Relaxed surfaces of Mn3GaN (Pm-3m)

Miller indices refer to the conventional cell with roughly a = 3.9 Å. A slab's termination, or an adsorbate's site, needn't be the most stable one. Unless it was free, the lattice is the bulk crystal's, which may come from another functional.

A (100) slab with C added as an adsorbate (1 C, 12 Ga, 36 Mn and 12 N atoms, net moment 44.9 μB), relaxed in r2SCAN with the first 28 atoms held:
61
Lattice="0 7.9753 0 -7.9663 -3.9876 0 0 0 24.2379" pbc="T T F"
Mn -5.975 -1.994 5.788
Mn -5.975 1.994 5.788
Mn -1.992 1.994 5.788
Mn -1.992 5.981 5.788
Ga -3.983 0 5.896
Ga 0 0 5.896
Ga -3.983 3.988 5.896
Ga 0 3.988 5.896
N -5.975 -1.994 7.873
Mn -3.983 -1.994 7.855
Mn -5.975 0 7.907
Mn -1.992 0 7.907
N -5.975 1.994 7.873
Mn -3.983 1.994 7.855
N -1.992 1.994 7.873
Mn 0 1.994 7.855
Mn -5.975 3.988 7.907
Mn -1.992 3.988 7.907
N -1.992 5.981 7.873
Mn 0 5.981 7.855
Mn -5.975 -1.994 9.873
Ga -3.983 0 9.873
Ga 0 0 9.873
Mn -5.975 1.994 9.873
Mn -1.992 1.994 9.873
Ga -3.983 3.988 9.873
Ga 0 3.988 9.873
Mn -1.992 5.981 9.873
Mn -3.983 -1.994 11.833
Mn -3.983 1.993 11.833
N -5.972 -1.992 11.862
Mn -5.983 0 11.896
Mn -1.986 -0.001 11.86
N -5.972 1.991 11.862
N -1.995 1.996 11.862
Mn 0 1.995 11.854
Mn -5.98 3.987 11.86
Mn -1.984 3.987 11.896
N -1.995 5.978 11.862
Mn 0 5.979 11.854
Ga 0 -0.001 13.733
Mn -5.958 -2.005 13.842
Ga -3.958 -0.001 13.847
Mn -5.958 2.003 13.842
Mn -2.008 1.983 13.842
Ga -4.009 3.987 13.847
Ga 0 3.987 13.817
Mn -2.008 5.99 13.842
Mn -5.985 -0.002 15.652
Mn -1.981 3.986 15.652
N -5.952 -1.958 15.838
Mn -1.962 -0.002 15.784
N -5.951 1.954 15.838
N -2.014 2.03 15.838
Mn -6.005 3.986 15.784
N -2.015 5.942 15.838
Mn -3.983 1.992 15.882
Mn 0 1.988 15.94
Mn -3.983 5.98 15.882
Mn 0 5.983 15.941
C 0 7.973 15.882

A (100) slab with O added as an adsorbate (12 Ga, 36 Mn, 12 N and 1 O atoms, net moment 44.1 μB), relaxed in r2SCAN with the first 28 atoms held:
61
Lattice="0 7.9753 0 -7.9663 -3.9876 0 0 0 24.2379" pbc="T T F"
Mn -5.975 -1.994 5.788
Mn -5.975 1.994 5.788
Mn -1.992 1.994 5.788
Mn -1.992 5.981 5.788
Ga -3.983 0 5.896
Ga 0 0 5.896
Ga -3.983 3.988 5.896
Ga 0 3.988 5.896
N -5.975 -1.994 7.873
Mn -3.983 -1.994 7.855
Mn -5.975 0 7.907
Mn -1.992 0 7.907
N -5.975 1.994 7.873
Mn -3.983 1.994 7.855
N -1.992 1.994 7.873
Mn 0 1.994 7.855
Mn -5.975 3.988 7.907
Mn -1.992 3.988 7.907
N -1.992 5.981 7.873
Mn 0 5.981 7.855
Mn -5.975 -1.994 9.873
Ga -3.983 0 9.873
Ga 0 0 9.873
Mn -5.975 1.994 9.873
Mn -1.992 1.994 9.873
Ga -3.983 3.988 9.873
Ga 0 3.988 9.873
Mn -1.992 5.981 9.873
Mn -2.007 0 11.796
Mn 0 2.003 11.787
Mn -5.959 3.987 11.796
Mn 0 5.971 11.787
N -5.973 -1.996 11.867
Mn -3.983 -1.994 11.888
Mn -5.959 0 11.938
N -5.973 1.995 11.867
Mn -3.983 1.993 11.888
N -1.993 1.992 11.867
Mn -2.007 3.987 11.938
N -1.993 5.982 11.867
Ga 0 -0.001 13.657
Ga 0 3.987 13.777
Mn -6.044 -2.082 13.854
Ga -3.956 -0.001 13.857
Mn -1.922 1.905 13.854
Mn -6.044 2.08 13.854
Ga -4.011 3.987 13.857
Mn -1.922 6.068 13.854
Mn -6.014 -0.001 15.601
Mn -1.953 3.987 15.601
N -5.959 -1.955 15.848
N -5.959 1.952 15.848
Mn -3.983 1.993 15.836
N -2.007 2.033 15.848
N -2.008 5.94 15.848
Mn -3.983 5.98 15.836
Mn -1.89 -0.001 15.92
Mn -6.076 3.986 15.919
Mn 0 1.942 16.103
Mn 0 6.031 16.104
O 0 7.974 16.726

A (100) slab (12 Ga, 36 Mn and 12 N atoms, net moment 44.6 μB), relaxed in r2SCAN with the first 28 atoms held:
60
Lattice="0 7.9753 0 -7.9663 -3.9876 0 0 0 24.2379" pbc="T T F"
Mn -5.975 -1.994 5.788
Mn -5.975 1.994 5.788
Mn -1.992 1.994 5.788
Mn -1.992 5.981 5.788
Ga -3.983 0 5.896
Ga 0 0 5.896
Ga -3.983 3.988 5.896
Ga 0 3.988 5.896
N -5.975 -1.994 7.873
Mn -3.983 -1.994 7.855
Mn -5.975 0 7.907
Mn -1.992 0 7.907
N -5.975 1.994 7.873
Mn -3.983 1.994 7.855
N -1.992 1.994 7.873
Mn 0 1.994 7.855
Mn -5.975 3.988 7.907
Mn -1.992 3.988 7.907
N -1.992 5.981 7.873
Mn 0 5.981 7.855
Mn -5.975 -1.994 9.873
Ga -3.983 0 9.873
Ga 0 0 9.873
Mn -5.975 1.994 9.873
Mn -1.992 1.994 9.873
Ga -3.983 3.988 9.873
Ga 0 3.988 9.873
Mn -1.992 5.981 9.873
Mn -3.983 -1.994 11.839
Mn -3.983 1.993 11.839
Mn 0 1.994 11.836
Mn 0 5.981 11.836
N -5.975 -1.994 11.866
Mn -5.975 0 11.883
Mn -1.993 0 11.866
N -5.975 1.993 11.866
N -1.991 1.994 11.866
Mn -5.974 3.987 11.866
Mn -1.991 3.987 11.883
N -1.991 5.981 11.866
Mn -5.976 -1.995 13.849
Ga -3.983 -0.001 13.833
Ga 0 -0.001 13.827
Mn -5.976 1.993 13.849
Mn -1.99 1.993 13.849
Ga -3.983 3.987 13.833
Ga 0 3.987 13.835
Mn -1.99 5.981 13.849
Mn -5.982 -0.001 15.685
Mn -1.994 -0.001 15.684
Mn -5.972 3.986 15.683
Mn -1.984 3.987 15.684
N -5.976 -1.997 15.86
N -5.975 1.994 15.861
Mn -3.983 1.993 15.913
N -1.991 1.991 15.86
Mn 0 1.978 15.919
Mn -3.983 5.98 15.914
N -1.991 5.982 15.861
Mn 0 5.995 15.92
